Relaxed structures: Cmcm ZrSi2(010) on P42/mnm MoO2(100)

6 cells of ZrSi2(010) on 6 of MoO2(100), with [102] along [001]; the film is strained by +1.8% and −3.3% in the plane and +0.7% along its normal. The learned potential PET-MAD placed the film on the substrate, for up to three pairs of terminations. DFT then relaxed up to 6 Å on each side of the interface, with the rest of the substrate held and the rest of the film rigid, and the same atoms of each slab alone.

The interface (30 Mo, 60 O, 48 Si and 24 Zr atoms), relaxed in r2SCAN+rVV10:
162
Lattice="-8.1171 0 0 -2.7057 -9.8239 0 0 0 40.32" pbc="T T F"
O -9.476 -9.652 6.689
O -6.77 -9.652 6.689
O -4.064 -9.652 6.689
O -6.77 -4.74 6.689
O -4.064 -4.74 6.689
O -1.359 -4.74 6.689
Mo -8.121 -9.805 8.029
Mo -5.415 -9.805 8.029
Mo -2.71 -9.805 8.029
Mo -8.121 -4.893 8.029
Mo -5.415 -4.893 8.029
Mo -2.71 -4.893 8.029
O -9.471 -6.048 8.901
O -6.766 -6.048 8.901
O -4.06 -6.048 8.901
O -6.766 -1.136 8.901
O -4.06 -1.136 8.901
O -1.354 -1.136 8.901
O -8.117 -8.427 9.272
O -5.411 -8.427 9.272
O -2.705 -8.427 9.272
O -8.117 -3.515 9.272
O -5.411 -3.515 9.272
O -2.705 -3.515 9.272
Mo -9.471 -7.381 10.445
Mo -6.765 -7.381 10.445
Mo -4.06 -7.381 10.445
Mo -6.765 -2.469 10.445
Mo -4.06 -2.469 10.445
Mo -1.354 -2.469 10.445
O -8.118 -6.293 11.449
O -5.412 -6.293 11.449
O -2.707 -6.293 11.449
O -8.118 -1.381 11.449
O -5.412 -1.381 11.449
O -2.707 -1.381 11.449
O -9.47 -8.756 11.77
O -6.764 -8.756 11.77
O -4.058 -8.756 11.77
O -6.764 -3.844 11.77
O -4.058 -3.844 11.77
O -1.353 -3.844 11.77
Mo -8.117 -4.912 12.861
Mo -5.411 -4.912 12.861
Mo -2.706 -4.912 12.861
Mo -5.411 0 12.861
Mo -2.706 0 12.861
Mo 0 0 12.861
O -9.471 -5.983 13.94
O -4.072 -5.985 13.937
O -6.762 -1.077 13.924
O -4.054 -1.077 13.924
O -1.354 -1.079 13.904
O -6.759 -5.991 13.959
O -8.117 -3.525 14.225
O -2.721 -3.531 14.232
O -8.095 -8.454 14.266
O -5.418 -8.46 14.277
O -2.714 -8.436 14.256
O -5.407 -3.539 14.255
Mo -1.358 -2.442 15.238
Mo -6.752 -7.38 15.32
Mo -4.076 -7.352 15.305
Mo -9.459 -7.349 15.293
Mo -6.756 -2.439 15.297
Mo -4.077 -2.443 15.276
O -8.13 -6.299 16.44
O -2.688 -6.31 16.407
O -8.119 -1.383 16.366
O -5.437 -1.401 16.439
O -2.676 -1.367 16.39
O -5.4 -6.298 16.534
O -9.487 -8.741 16.732
O -1.363 -3.839 16.669
O -4.048 -8.693 16.776
O -6.785 -3.845 16.754
O -4.01 -3.768 16.807
O -6.819 -8.729 16.925
Mo -2.699 -0.06 17.638
Mo -8.239 -4.929 17.692
Mo -5.365 -4.883 17.683
Mo -2.615 -4.907 17.721
Mo -8.06 -0.019 17.685
Mo -5.606 -0.082 17.807
O -9.468 -6.121 18.934
O -6.955 -1.329 18.918
O -3.998 -0.855 18.916
O -4.111 -9.753 19.095
O -6.805 -4.88 19.087
O -3.997 -4.652 19.221
Zr -9.06 -7.051 20.671
Zr -7.6 -2.132 20.67
Zr -5.772 -5.453 20.796
Zr -2.78 -3.96 20.828
Zr -4.511 -0.589 20.853
Zr -4.07 -8.841 20.963
Si -6.565 -7.908 21.306
Si -9.677 -9.533 21.555
Si -8.349 -4.609 21.587
Si -2.019 -1.512 21.578
Si -3.366 -6.406 21.658
Si -5.206 -3.006 21.656
Si -8.059 -8.744 23.072
Si -5.035 -7.18 23.107
Si -1.78 -5.515 23.138
Si -0.433 -0.609 23.115
Si -6.773 -3.861 23.175
Si -3.598 -2.236 23.189
Zr -5.628 -9.62 23.983
Zr -2.468 -7.974 23.958
Zr -7.444 -6.316 23.977
Zr -4.288 -4.705 23.954
Zr -1.126 -3.057 23.967
Zr -6.081 -1.399 23.961
Si -9.693 -9.604 26.099
Si -4.056 -8.784 26.128
Si -6.536 -7.966 26.099
Si -9.017 -7.146 26.128
Si -3.379 -6.329 26.099
Si -5.86 -5.509 26.128
Si -8.34 -4.692 26.099
Si -2.704 -3.872 26.128
Si -5.183 -3.054 26.099
Si -7.664 -2.235 26.128
Si -2.027 -1.417 26.099
Si -4.507 -0.597 26.128
Zr -8.116 -8.782 28.262
Zr -4.959 -7.145 28.262
Zr -1.803 -5.508 28.262
Zr -6.763 -3.87 28.262
Zr -3.606 -2.233 28.262
Zr -0.45 -0.596 28.262
Si -5.635 -9.601 29.059
Si -2.478 -7.964 29.059
Si -7.439 -6.327 29.059
Si -4.282 -4.689 29.059
Si -1.125 -3.052 29.059
Si -6.086 -1.415 29.059
Si -4.055 -8.787 30.64
Si -9.016 -7.149 30.64
Si -5.859 -5.512 30.64
Si -2.703 -3.875 30.64
Si -7.663 -2.238 30.64
Si -4.506 -0.6 30.64
Zr -9.692 -9.606 31.371
Zr -6.535 -7.969 31.371
Zr -3.379 -6.331 31.371
Zr -8.339 -4.694 31.371
Zr -5.182 -3.057 31.371
Zr -2.026 -1.419 31.371
Si -5.641 -9.602 33.547
Si -2.484 -7.965 33.547
Si -7.445 -6.328 33.547
Si -4.288 -4.69 33.547
Si -1.132 -3.053 33.547
Si -6.092 -1.416 33.547
Si -8.112 -8.791 33.57
Si -4.955 -7.154 33.57
Si -1.798 -5.516 33.57
Si -6.759 -3.879 33.57
Si -3.602 -2.242 33.57
Si -0.446 -0.605 33.57

The strained slab of Cmcm ZrSi2(010) alone (48 Si and 24 Zr atoms), relaxed in r2SCAN+rVV10:
72
Lattice="-8.1171 0 0 -2.7057 -9.8239 0 0 0 25.6" pbc="T T F"
Zr -4.171 -8.586 6.545
Zr -9.131 -6.947 6.544
Zr -5.975 -5.309 6.545
Zr -2.819 -3.673 6.544
Zr -7.779 -2.034 6.545
Zr -4.622 -0.397 6.545
Si -9.807 -9.403 6.841
Si -6.65 -7.765 6.815
Si -3.495 -6.129 6.825
Si -8.455 -4.49 6.828
Si -5.299 -2.853 6.819
Si -2.143 -1.217 6.828
Si -8.226 -8.582 8.576
Si -5.074 -6.949 8.573
Si -1.917 -5.311 8.575
Si -6.876 -3.671 8.574
Si -3.721 -2.037 8.575
Si -0.565 -0.399 8.578
Zr -5.749 -9.404 9.472
Zr -2.592 -7.767 9.471
Zr -7.553 -6.128 9.471
Zr -4.396 -4.492 9.471
Zr -1.24 -2.855 9.471
Zr -6.2 -1.216 9.471
Si -9.807 -9.405 11.592
Si -4.171 -8.585 11.621
Si -6.651 -7.767 11.592
Si -9.131 -6.947 11.621
Si -3.494 -6.13 11.592
Si -5.975 -5.31 11.621
Si -8.454 -4.493 11.592
Si -2.818 -3.673 11.621
Si -5.298 -2.855 11.592
Si -7.778 -2.035 11.621
Si -2.141 -1.218 11.592
Si -4.622 -0.398 11.621
Zr -8.23 -8.583 13.755
Zr -5.074 -6.946 13.755
Zr -1.917 -5.309 13.755
Zr -6.878 -3.671 13.755
Zr -3.721 -2.034 13.755
Zr -0.564 -0.397 13.755
Si -5.749 -9.402 14.552
Si -2.593 -7.765 14.552
Si -7.553 -6.128 14.552
Si -4.396 -4.49 14.552
Si -1.24 -2.853 14.552
Si -6.2 -1.216 14.552
Si -4.17 -8.588 16.133
Si -9.13 -6.95 16.133
Si -5.974 -5.313 16.133
Si -2.817 -3.676 16.133
Si -7.777 -2.038 16.133
Si -4.621 -0.401 16.133
Zr -9.806 -9.407 16.864
Zr -6.65 -7.769 16.864
Zr -3.493 -6.132 16.864
Zr -8.454 -4.495 16.864
Zr -5.297 -2.857 16.864
Zr -2.14 -1.22 16.864
Si -5.756 -9.403 19.04
Si -2.599 -7.766 19.04
Si -7.559 -6.128 19.04
Si -4.403 -4.491 19.04
Si -1.246 -2.854 19.04
Si -6.207 -1.216 19.04
Si -8.226 -8.592 19.063
Si -5.069 -6.955 19.063
Si -1.913 -5.317 19.063
Si -6.873 -3.68 19.063
Si -3.717 -2.043 19.063
Si -0.56 -0.405 19.063

The interface (30 Mo, 60 O, 48 Si and 24 Zr atoms), relaxed in r2SCAN+rVV10:
162
Lattice="-8.1171 0 0 -2.7057 -9.8239 0 0 0 40.32" pbc="T T F"
O -9.476 -9.652 7.072
O -6.77 -9.652 7.072
O -4.064 -9.652 7.072
O -6.77 -4.74 7.072
O -4.064 -4.74 7.072
O -1.359 -4.74 7.072
Mo -8.121 -9.805 8.412
Mo -5.415 -9.805 8.412
Mo -2.71 -9.805 8.412
Mo -8.121 -4.893 8.412
Mo -5.415 -4.893 8.412
Mo -2.71 -4.893 8.412
O -9.471 -6.048 9.284
O -6.766 -6.048 9.284
O -4.06 -6.048 9.284
O -6.766 -1.136 9.284
O -4.06 -1.136 9.284
O -1.354 -1.136 9.284
O -8.117 -8.427 9.655
O -5.411 -8.427 9.655
O -2.705 -8.427 9.655
O -8.117 -3.515 9.655
O -5.411 -3.515 9.655
O -2.705 -3.515 9.655
Mo -9.471 -7.381 10.828
Mo -6.765 -7.381 10.828
Mo -4.06 -7.381 10.828
Mo -6.765 -2.469 10.828
Mo -4.06 -2.469 10.828
Mo -1.354 -2.469 10.828
O -8.118 -6.293 11.832
O -5.412 -6.293 11.832
O -2.707 -6.293 11.832
O -8.118 -1.381 11.832
O -5.412 -1.381 11.832
O -2.707 -1.381 11.832
O -9.47 -8.756 12.153
O -6.764 -8.756 12.153
O -4.058 -8.756 12.153
O -6.764 -3.844 12.153
O -4.058 -3.844 12.153
O -1.353 -3.844 12.153
Mo -8.117 -4.912 13.244
Mo -5.411 -4.912 13.244
Mo -2.706 -4.912 13.244
Mo -5.411 0 13.244
Mo -2.706 0 13.244
Mo 0 0 13.244
O -9.451 -6.01 14.289
O -6.773 -6.025 14.255
O -4.065 -6.026 14.253
O -6.778 -1.124 14.252
O -4.062 -1.109 14.255
O -1.362 -1.12 14.256
O -8.105 -8.469 14.618
O -5.393 -8.466 14.614
O -2.684 -8.438 14.634
O -2.727 -3.571 14.627
O -8.117 -3.563 14.671
O -5.438 -3.553 14.666
Mo -6.766 -2.369 15.648
Mo -9.409 -7.367 15.684
Mo -6.748 -7.371 15.707
Mo -4.095 -7.359 15.69
Mo -1.398 -2.453 15.7
Mo -4.025 -2.428 15.696
O -2.696 -6.255 16.629
O -5.445 -6.147 16.585
O -8.148 -1.297 16.609
O -5.428 -1.313 16.643
O -2.709 -1.254 16.646
O -8.086 -6.259 16.769
O -9.402 -8.763 17.096
O -6.649 -8.704 17.115
O -3.985 -8.704 17.093
O -1.436 -3.833 17.132
O -4.092 -3.754 17.181
O -6.907 -3.509 17.431
Mo -2.849 -5.011 18.118
Mo -2.526 -0.068 18.141
Mo -7.979 -9.785 18.212
Mo -8.297 -4.935 18.201
Mo -5.405 -4.891 18.157
Mo -8.023 -0.02 18.153
O -4.27 -6.444 18.827
O -1.227 -1.433 18.84
O -3.974 -1.456 18.873
O -9.582 -6.528 18.953
Si -6.712 -3.016 19.133
O -6.672 -1.346 19.111
Si -8.432 -7.647 19.423
O -7.122 -6.565 19.48
Si -3.402 -8.746 20.21
Si -1.688 -4.028 20.206
Si -4.643 -5.757 20.356
Si -3.822 -0.676 20.387
Zr -4.215 -3.24 20.935
Zr -9.056 -9.73 20.969
Zr -5.82 -8.019 21.014
Zr -7.303 -4.854 20.956
Zr -1.234 -1.483 20.961
Zr -2.312 -6.502 21.113
Si -4.809 -9.717 23.118
Si -7.307 -8.92 23.132
Si -3.375 -4.834 23.121
Si -5.842 -3.988 23.117
Si -8.366 -3.19 23.091
Si -2.733 -2.376 23.149
Si -5.25 -1.558 23.09
Si -9.741 -8.12 23.172
Si -4.089 -7.29 23.167
Si -6.558 -6.468 23.156
Si -8.98 -5.649 23.182
Si -7.729 -0.765 23.157
Zr -3.191 -8.924 25.308
Zr -8.152 -7.287 25.308
Zr -4.995 -5.649 25.308
Zr -1.838 -4.012 25.308
Zr -6.799 -2.375 25.308
Zr -3.642 -0.738 25.308
Si -8.827 -9.743 26.105
Si -5.67 -8.106 26.105
Si -2.514 -6.469 26.105
Si -7.474 -4.831 26.105
Si -4.318 -3.194 26.105
Si -1.161 -1.557 26.105
Si -7.247 -8.927 27.666
Si -4.091 -7.29 27.666
Si -9.051 -5.653 27.666
Si -5.895 -4.015 27.666
Si -2.738 -2.378 27.666
Si -7.699 -0.741 27.666
Zr -4.768 -9.745 28.466
Zr -9.728 -8.108 28.466
Zr -6.572 -6.471 28.466
Zr -3.415 -4.833 28.466
Zr -8.375 -3.196 28.466
Zr -5.219 -1.559 28.466
Si -8.826 -9.744 30.596
Si -3.19 -8.924 30.64
Si -5.669 -8.106 30.596
Si -8.151 -7.286 30.64
Si -2.512 -6.469 30.596
Si -4.994 -5.649 30.64
Si -7.473 -4.832 30.596
Si -1.837 -4.012 30.64
Si -4.316 -3.194 30.596
Si -6.798 -2.374 30.64
Si -1.16 -1.557 30.596
Si -3.641 -0.737 30.64
Zr -7.25 -8.925 32.732
Zr -4.094 -7.288 32.732
Zr -9.054 -5.65 32.732
Zr -5.898 -4.013 32.732
Zr -2.741 -2.376 32.732
Zr -7.701 -0.738 32.732
Si -4.771 -9.744 33.355
Si -9.732 -8.106 33.355
Si -6.575 -6.469 33.355
Si -3.418 -4.832 33.355
Si -8.379 -3.195 33.355
Si -5.222 -1.557 33.355

The strained slab of Cmcm ZrSi2(010) alone (48 Si and 24 Zr atoms), relaxed in r2SCAN+rVV10:
72
Lattice="-8.1171 0 0 -2.7057 -9.8239 0 0 0 26.88" pbc="T T F"
Si -3.275 -8.847 6.997
Si -8.236 -7.209 6.997
Si -5.079 -5.572 6.997
Si -1.923 -3.935 6.997
Si -6.883 -2.297 6.997
Si -3.726 -0.66 6.997
Zr -8.912 -9.665 7.58
Zr -5.755 -8.028 7.58
Zr -2.599 -6.391 7.58
Zr -7.559 -4.753 7.58
Zr -4.402 -3.116 7.58
Zr -1.246 -1.479 7.58
Si -4.854 -9.665 9.684
Si -7.334 -8.846 9.719
Si -9.815 -8.028 9.684
Si -4.177 -7.209 9.719
Si -6.658 -6.391 9.684
Si -9.138 -5.572 9.719
Si -3.501 -4.753 9.684
Si -5.981 -3.934 9.719
Si -8.462 -3.116 9.684
Si -2.824 -2.297 9.719
Si -5.305 -1.479 9.684
Si -7.785 -0.66 9.719
Zr -3.276 -8.846 11.861
Zr -8.237 -7.209 11.861
Zr -5.08 -5.572 11.861
Zr -1.923 -3.934 11.861
Zr -6.884 -2.297 11.861
Zr -3.727 -0.66 11.861
Si -8.912 -9.665 12.658
Si -5.755 -8.028 12.658
Si -2.599 -6.391 12.658
Si -7.559 -4.753 12.658
Si -4.403 -3.116 12.658
Si -1.246 -1.479 12.658
Si -7.332 -8.849 14.22
Si -4.176 -7.212 14.22
Si -9.136 -5.575 14.22
Si -5.98 -3.937 14.22
Si -2.823 -2.3 14.22
Si -7.784 -0.663 14.22
Zr -4.853 -9.667 15.019
Zr -9.813 -8.03 15.019
Zr -6.657 -6.393 15.019
Zr -3.5 -4.755 15.019
Zr -8.46 -3.118 15.019
Zr -5.304 -1.481 15.019
Si -8.911 -9.666 17.149
Si -5.754 -8.028 17.149
Si -2.597 -6.391 17.149
Si -7.558 -4.754 17.149
Si -4.401 -3.116 17.149
Si -1.245 -1.479 17.149
Si -3.275 -8.846 17.193
Si -8.236 -7.208 17.193
Si -5.079 -5.571 17.193
Si -1.922 -3.934 17.193
Si -6.883 -2.296 17.193
Si -3.726 -0.659 17.193
Zr -7.335 -8.847 19.285
Zr -4.179 -7.21 19.285
Zr -9.139 -5.572 19.285
Zr -5.983 -3.935 19.285
Zr -2.826 -2.298 19.285
Zr -7.786 -0.66 19.285
Si -4.856 -9.666 19.908
Si -9.817 -8.028 19.908
Si -6.66 -6.391 19.908
Si -3.503 -4.754 19.908
Si -8.464 -3.116 19.908
Si -5.307 -1.479 19.908

The interface (30 Mo, 60 O, 48 Si and 24 Zr atoms), relaxed in r2SCAN+rVV10:
162
Lattice="-8.1171 0 0 -2.7057 -9.8239 0 0 0 40.32" pbc="T T F"
O -9.476 -9.652 7.263
O -6.77 -9.652 7.263
O -4.064 -9.652 7.263
O -6.77 -4.74 7.263
O -4.064 -4.74 7.263
O -1.359 -4.74 7.263
Mo -8.121 -9.805 8.603
Mo -5.415 -9.805 8.603
Mo -2.71 -9.805 8.603
Mo -8.121 -4.893 8.603
Mo -5.415 -4.893 8.603
Mo -2.71 -4.893 8.603
O -9.471 -6.048 9.475
O -6.766 -6.048 9.475
O -4.06 -6.048 9.475
O -6.766 -1.136 9.475
O -4.06 -1.136 9.475
O -1.354 -1.136 9.475
O -8.117 -8.427 9.846
O -5.411 -8.427 9.846
O -2.705 -8.427 9.846
O -8.117 -3.515 9.846
O -5.411 -3.515 9.846
O -2.705 -3.515 9.846
Mo -9.471 -7.381 11.019
Mo -6.765 -7.381 11.019
Mo -4.06 -7.381 11.019
Mo -6.765 -2.469 11.019
Mo -4.06 -2.469 11.019
Mo -1.354 -2.469 11.019
O -8.118 -6.293 12.023
O -5.412 -6.293 12.023
O -2.707 -6.293 12.023
O -8.118 -1.381 12.023
O -5.412 -1.381 12.023
O -2.707 -1.381 12.023
O -9.47 -8.756 12.344
O -6.764 -8.756 12.344
O -4.058 -8.756 12.344
O -6.764 -3.844 12.344
O -4.058 -3.844 12.344
O -1.353 -3.844 12.344
Mo -8.117 -4.912 13.435
Mo -5.411 -4.912 13.435
Mo -2.706 -4.912 13.435
Mo -5.411 0 13.435
Mo -2.706 0 13.435
Mo 0 0 13.435
O -4.051 -6.018 14.447
O -9.452 -6.008 14.462
O -6.757 -6.004 14.458
O -6.774 -1.105 14.485
O -4.081 -1.098 14.47
O -1.358 -1.105 14.456
O -8.114 -8.451 14.811
O -5.421 -8.459 14.825
O -2.704 -8.43 14.828
O -5.414 -3.561 14.828
O -8.106 -3.547 14.823
O -2.721 -3.528 14.816
Mo -1.333 -2.456 15.85
Mo -9.434 -7.389 15.867
Mo -6.728 -7.319 15.91
Mo -4.162 -7.3 15.873
Mo -6.727 -2.468 15.902
Mo -4.085 -2.448 15.874
O -2.707 -6.265 16.803
O -2.692 -1.312 16.816
O -8.182 -6.226 16.898
O -5.436 -6.151 16.855
O -8.098 -1.333 16.863
O -5.418 -1.326 16.933
O -1.47 -3.811 17.243
O -9.367 -8.723 17.305
O -6.665 -8.69 17.329
O -3.935 -8.662 17.313
O -6.911 -3.796 17.39
O -4.121 -3.742 17.358
Mo -2.787 -4.998 18.219
Mo -2.547 -0.028 18.23
Mo -10.752 -9.821 18.257
Mo -8.336 -4.949 18.292
Mo -8.001 -9.808 18.364
Mo -5.427 -4.734 18.585
O -1.177 -1.522 19.048
O -9.673 -6.507 19.078
O -4.214 -6.333 19.08
O -6.884 -6.135 19.144
O -3.873 -1.365 19.134
O -6.553 -1.474 19.561
Si -6.351 -3.112 20.268
Si -7.79 -8.291 20.545
Si -1.69 -4.394 20.507
Si -5.385 -8.882 20.649
Si -9.928 -7.085 20.632
Si -4.057 -3.959 20.628
Si -1.074 -2.071 20.605
Si -2.947 -9.203 20.714
Si -4.332 -6.728 20.692
Si -6.766 -5.556 20.709
Si -3.486 -1.52 20.742
Si -5.991 -0.603 20.95
Zr -8.016 -3.806 22.477
Zr -6.22 -7.222 22.721
Zr -3.007 -5.515 22.712
Zr -4.915 -2.299 22.797
Zr -1.739 -0.58 22.752
Zr -9.379 -8.775 22.89
Si -8.679 -6.286 23.547
Si -6.907 -9.652 23.584
Si -3.753 -7.952 23.574
Si -5.554 -4.749 23.552
Si -2.379 -3.059 23.557
Si -7.37 -1.436 23.557
Si -5.324 -8.8 25.125
Si -2.167 -7.163 25.125
Si -7.128 -5.526 25.125
Si -3.971 -3.888 25.125
Si -0.814 -2.251 25.125
Si -5.775 -0.614 25.125
Zr -2.844 -9.618 25.924
Zr -7.804 -7.981 25.924
Zr -4.648 -6.344 25.924
Zr -1.491 -4.707 25.924
Zr -6.452 -3.069 25.924
Zr -3.295 -1.432 25.924
Si -6.903 -9.619 28.058
Si -9.383 -8.799 28.086
Si -3.746 -7.981 28.058
Si -6.227 -7.161 28.086
Si -8.707 -6.344 28.058
Si -3.07 -5.524 28.086
Si -5.55 -4.707 28.058
Si -8.031 -3.887 28.086
Si -2.393 -3.069 28.058
Si -4.874 -2.249 28.086
Si -7.354 -1.432 28.058
Si -1.717 -0.612 28.086
Zr -5.326 -8.799 30.192
Zr -2.169 -7.161 30.192
Zr -7.129 -5.524 30.192
Zr -3.973 -3.887 30.192
Zr -0.816 -2.249 30.192
Zr -5.777 -0.612 30.192
Si -2.846 -9.617 31.11
Si -7.806 -7.979 31.11
Si -4.65 -6.342 31.11
Si -1.493 -4.705 31.11
Si -6.453 -3.067 31.11
Si -3.297 -1.43 31.11
Si -9.383 -8.797 32.817
Si -6.226 -7.16 32.817
Si -3.069 -5.523 32.817
Si -8.03 -3.885 32.817
Si -4.873 -2.248 32.817
Si -1.717 -0.611 32.817
Zr -6.904 -9.616 33.14
Zr -3.748 -7.978 33.14
Zr -8.708 -6.341 33.14
Zr -5.551 -4.704 33.14
Zr -2.395 -3.067 33.14
Zr -7.355 -1.429 33.14

The strained slab of Cmcm ZrSi2(010) alone (48 Si and 24 Zr atoms), relaxed in r2SCAN+rVV10:
72
Lattice="-8.1171 0 0 -2.7057 -9.8239 0 0 0 25.6" pbc="T T F"
Si -2.858 -9.633 6.491
Si -7.818 -7.995 6.491
Si -4.662 -6.358 6.491
Si -1.505 -4.721 6.491
Si -6.465 -3.083 6.491
Si -3.309 -1.446 6.491
Si -5.339 -8.814 6.576
Si -2.182 -7.176 6.576
Si -7.143 -5.539 6.576
Si -3.986 -3.902 6.576
Si -0.83 -2.264 6.576
Si -5.79 -0.627 6.576
Zr -9.397 -8.814 8.76
Zr -6.241 -7.176 8.76
Zr -3.084 -5.539 8.76
Zr -8.044 -3.902 8.76
Zr -4.888 -2.264 8.76
Zr -1.731 -0.627 8.76
Si -6.917 -9.632 9.449
Si -3.76 -7.995 9.449
Si -8.721 -6.358 9.449
Si -5.564 -4.72 9.449
Si -2.408 -3.083 9.449
Si -7.368 -1.446 9.449
Si -5.339 -8.814 11.048
Si -2.183 -7.177 11.048
Si -7.143 -5.54 11.048
Si -3.986 -3.902 11.048
Si -0.83 -2.265 11.048
Si -5.79 -0.628 11.048
Zr -2.86 -9.633 11.848
Zr -7.82 -7.995 11.848
Zr -4.663 -6.358 11.848
Zr -1.507 -4.721 11.848
Zr -6.467 -3.083 11.848
Zr -3.31 -1.446 11.848
Si -6.918 -9.633 13.982
Si -9.399 -8.813 14.01
Si -3.762 -7.995 13.982
Si -6.242 -7.175 14.01
Si -8.722 -6.358 13.982
Si -3.086 -5.538 14.01
Si -5.565 -4.721 13.982
Si -8.046 -3.901 14.01
Si -2.409 -3.083 13.982
Si -4.889 -2.264 14.01
Si -7.369 -1.446 13.982
Si -1.733 -0.626 14.01
Zr -5.341 -8.813 16.116
Zr -2.184 -7.175 16.116
Zr -7.145 -5.538 16.116
Zr -3.988 -3.901 16.116
Zr -0.832 -2.264 16.116
Zr -5.792 -0.626 16.116
Si -2.861 -9.63 17.034
Si -7.822 -7.993 17.034
Si -4.665 -6.356 17.034
Si -1.508 -4.718 17.034
Si -6.469 -3.081 17.034
Si -3.312 -1.444 17.034
Si -9.398 -8.812 18.741
Si -6.241 -7.174 18.741
Si -3.085 -5.537 18.741
Si -8.045 -3.9 18.741
Si -4.888 -2.262 18.741
Si -1.732 -0.625 18.741
Zr -6.92 -9.63 19.064
Zr -3.763 -7.992 19.064
Zr -8.724 -6.355 19.064
Zr -5.567 -4.718 19.064
Zr -2.41 -3.08 19.064
Zr -7.371 -1.443 19.064
